Relaxed structures: P63/mmc Be(0001) on Fm-3m Cu(111)

16 cells of Be(0001) on 13 of Cu(111), with [2-1-10] along [3-41]; the film is strained by +0.6% and +0.6% in the plane and +0.1% along its normal. The learned potential PET-MAD placed the film on the substrate, for up to three pairs of terminations. DFT then relaxed up to 6 Å on each side of the interface, with the rest of the substrate held and the rest of the film rigid, and the same atoms of each slab alone.

The interface (Be96Cu78), relaxed in r2SCAN+rVV10:
174
Lattice="-2.5239 8.7432 0 -6.3098 -6.5574 0 0 0 34.56" pbc="T T F"
Cu -6.309 -3.648 6.735
Cu -3.785 -3.648 6.735
Cu -7.571 -1.462 6.735
Cu -5.047 -1.462 6.735
Cu -2.523 -1.462 6.735
Cu -6.309 0.724 6.735
Cu -3.785 0.724 6.735
Cu -1.261 0.724 6.735
Cu -7.571 2.909 6.735
Cu -5.047 2.909 6.735
Cu -2.523 2.909 6.735
Cu -3.785 5.095 6.735
Cu -2.523 7.281 6.735
Cu -6.31 -5.106 8.762
Cu -5.048 -2.92 8.762
Cu -6.31 -0.734 8.762
Cu -3.786 -0.734 8.762
Cu -1.262 -0.734 8.762
Cu -7.572 1.452 8.762
Cu -5.048 1.452 8.762
Cu -2.524 1.452 8.762
Cu -6.31 3.638 8.762
Cu -3.786 3.638 8.762
Cu -1.262 3.638 8.762
Cu -5.048 5.823 8.762
Cu -2.524 5.823 8.762
Cu -5.043 -4.369 10.795
Cu -6.305 -2.184 10.795
Cu -3.781 -2.184 10.795
Cu -7.567 0.002 10.795
Cu -5.043 0.002 10.795
Cu -2.519 0.002 10.795
Cu -8.829 2.188 10.795
Cu -6.305 2.188 10.795
Cu -3.781 2.188 10.795
Cu -1.257 2.188 10.795
Cu -5.043 4.374 10.795
Cu -2.519 4.374 10.795
Cu -3.781 6.559 10.795
Cu -6.317 -3.631 12.837
Cu -3.789 -3.632 12.846
Cu -5.059 -1.45 12.847
Cu -7.585 -1.444 12.843
Cu -2.531 -1.448 12.847
Cu -6.316 0.737 12.849
Cu -3.792 0.73 12.843
Cu -1.265 0.74 12.837
Cu -7.57 2.928 12.843
Cu -5.048 2.921 12.845
Cu -2.53 2.922 12.835
Cu -3.794 5.113 12.846
Cu -2.531 7.302 12.847
Cu -6.312 -5.073 14.881
Cu -5.061 -2.91 14.89
Cu -6.336 -0.715 14.899
Cu -3.809 -0.721 14.899
Cu -1.281 -0.681 14.892
Cu -7.578 1.497 14.899
Cu -5.044 1.47 14.897
Cu -2.533 1.481 14.88
Cu -6.29 3.665 14.897
Cu -3.772 3.671 14.887
Cu -1.273 3.666 14.879
Cu -5.053 5.859 14.904
Cu -2.541 5.875 14.899
Cu -1.269 2.212 16.941
Cu -5.021 -4.426 16.961
Cu -6.309 -2.211 16.96
Cu -3.839 -2.214 16.961
Cu -5.101 0.007 16.959
Cu -7.573 0.079 16.959
Cu -2.622 0.065 16.961
Cu -0.035 0.058 16.969
Cu -6.263 2.204 16.957
Cu -3.755 2.252 16.964
Cu -4.948 4.414 16.961
Cu -2.453 4.462 16.958
Cu -3.807 6.68 16.964
Be -6.661 -5.253 18.872
Be -5.109 -3.504 18.924
Be -5.663 -1.368 18.893
Be -1.832 -0.439 18.925
Be -4.076 0.22 18.899
Be -6.366 0.739 18.853
Be -2.549 1.789 18.855
Be -4.882 2.387 18.889
Be -7.074 2.942 18.9
Be -1.028 3.475 18.854
Be -3.323 3.936 18.897
Be -1.64 5.58 18.89
Be -2.243 7.729 18.899
Be -3.446 -1.95 19.039
Be -5.53 4.58 19.015
Be -3.846 6.079 19.018
Be -5.421 -4.869 20.695
Be -6.086 -2.682 20.695
Be -4.468 -1.072 20.735
Be -6.697 -0.529 20.698
Be -0.638 0.014 20.697
Be -2.856 0.525 20.698
Be -5.106 1.079 20.701
Be -7.302 1.647 20.7
Be -1.319 2.196 20.677
Be -3.546 2.686 20.691
Be -5.758 3.273 20.728
Be -1.993 4.36 20.688
Be -4.188 4.886 20.748
Be -2.574 6.547 20.726
Be -3.861 -3.244 20.756
Be -2.228 -1.641 20.758
Be -5.115 -3.633 22.497
Be -3.522 -1.993 22.51
Be -5.735 -1.448 22.491
Be -1.937 -0.357 22.497
Be -4.149 0.197 22.491
Be -6.368 0.733 22.486
Be -0.375 1.282 22.485
Be -2.576 1.826 22.484
Be -4.794 2.372 22.489
Be -7.011 2.919 22.49
Be -1.007 3.462 22.484
Be -3.213 3.997 22.494
Be -5.43 4.554 22.508
Be -1.631 5.637 22.488
Be -3.837 6.184 22.507
Be -2.264 7.829 22.49
Be -5.423 -4.918 24.284
Be -3.845 -3.279 24.284
Be -6.053 -2.733 24.284
Be -2.268 -1.64 24.284
Be -4.476 -1.093 24.284
Be -6.684 -0.547 24.284
Be -0.69 0 24.284
Be -2.898 0.546 24.284
Be -5.107 1.092 24.284
Be -7.315 1.639 24.284
Be -1.321 2.185 24.284
Be -3.53 2.732 24.284
Be -5.738 3.278 24.284
Be -1.952 4.371 24.284
Be -4.16 4.918 24.284
Be -2.583 6.557 24.284
Be -5.109 -3.642 26.068
Be -3.532 -2.003 26.068
Be -5.74 -1.456 26.068
Be -1.954 -0.364 26.068
Be -4.163 0.183 26.068
Be -6.371 0.729 26.068
Be -0.377 1.276 26.068
Be -2.585 1.822 26.068
Be -4.794 2.369 26.068
Be -7.002 2.915 26.068
Be -1.008 3.462 26.068
Be -3.216 4.008 26.068
Be -5.425 4.554 26.068
Be -1.639 5.647 26.068
Be -3.847 6.194 26.068
Be -2.27 7.833 26.068
Be -5.425 -4.917 27.897
Be -3.848 -3.278 27.897
Be -6.056 -2.731 27.897
Be -2.27 -1.639 27.897
Be -4.479 -1.092 27.897
Be -6.687 -0.546 27.897
Be -0.693 0.001 27.897
Be -2.901 0.547 27.897
Be -5.109 1.094 27.897
Be -7.318 1.64 27.897
Be -1.324 2.187 27.897
Be -3.532 2.733 27.897
Be -5.74 3.279 27.897
Be -1.955 4.372 27.897
Be -4.163 4.919 27.897
Be -2.586 6.558 27.897

The strained slab of P63/mmc Be(0001) alone (Be96), relaxed in r2SCAN+rVV10:
96
Lattice="-2.5239 8.7432 0 -6.3098 -6.5574 0 0 0 22.4" pbc="T T F"
Be -5.107 -3.655 6.642
Be -3.529 -2.015 6.642
Be -5.738 -1.469 6.642
Be -1.952 -0.376 6.642
Be -4.16 0.17 6.642
Be -6.369 0.717 6.642
Be -0.374 1.263 6.642
Be -2.583 1.81 6.642
Be -4.791 2.356 6.642
Be -7 2.903 6.642
Be -1.005 3.449 6.642
Be -3.214 3.996 6.642
Be -5.422 4.542 6.642
Be -1.636 5.635 6.642
Be -3.845 6.181 6.642
Be -2.267 7.821 6.642
Be -5.424 -4.938 8.487
Be -3.847 -3.298 8.487
Be -6.055 -2.752 8.487
Be -2.269 -1.659 8.487
Be -4.478 -1.113 8.487
Be -6.686 -0.566 8.487
Be -0.692 -0.02 8.487
Be -2.9 0.527 8.487
Be -5.109 1.073 8.487
Be -7.317 1.62 8.487
Be -1.323 2.166 8.487
Be -3.531 2.713 8.487
Be -5.739 3.259 8.487
Be -1.954 4.352 8.487
Be -4.162 4.898 8.487
Be -2.584 6.538 8.487
Be -5.103 -3.642 10.291
Be -3.526 -2.003 10.291
Be -5.734 -1.456 10.291
Be -1.948 -0.363 10.291
Be -4.157 0.183 10.291
Be -6.365 0.73 10.291
Be -0.371 1.276 10.291
Be -2.579 1.822 10.291
Be -4.788 2.369 10.291
Be -6.996 2.915 10.291
Be -1.002 3.462 10.291
Be -3.21 4.008 10.291
Be -5.419 4.555 10.291
Be -1.633 5.648 10.291
Be -3.841 6.194 10.291
Be -2.264 7.833 10.291
Be -5.421 -4.928 12.088
Be -3.844 -3.288 12.088
Be -6.052 -2.742 12.088
Be -2.266 -1.649 12.088
Be -4.475 -1.103 12.088
Be -6.683 -0.556 12.088
Be -0.689 -0.01 12.088
Be -2.897 0.537 12.088
Be -5.106 1.083 12.088
Be -7.314 1.63 12.088
Be -1.32 2.176 12.088
Be -3.528 2.723 12.088
Be -5.737 3.269 12.088
Be -1.951 4.362 12.088
Be -4.159 4.908 12.088
Be -2.582 6.548 12.088
Be -5.108 -3.651 13.873
Be -3.53 -2.012 13.873
Be -5.739 -1.466 13.873
Be -1.953 -0.373 13.873
Be -4.161 0.174 13.873
Be -6.37 0.72 13.873
Be -0.376 1.267 13.873
Be -2.584 1.813 13.873
Be -4.792 2.359 13.873
Be -7.001 2.906 13.873
Be -1.006 3.452 13.873
Be -3.215 3.999 13.873
Be -5.423 4.545 13.873
Be -1.637 5.638 13.873
Be -3.846 6.185 13.873
Be -2.268 7.824 13.873
Be -5.424 -4.926 15.701
Be -3.846 -3.287 15.701
Be -6.054 -2.741 15.701
Be -2.269 -1.648 15.701
Be -4.477 -1.101 15.701
Be -6.686 -0.555 15.701
Be -0.691 -0.008 15.701
Be -2.9 0.538 15.701
Be -5.108 1.084 15.701
Be -7.317 1.631 15.701
Be -1.322 2.177 15.701
Be -3.531 2.724 15.701
Be -5.739 3.27 15.701
Be -1.953 4.363 15.701
Be -4.162 4.91 15.701
Be -2.584 6.549 15.701
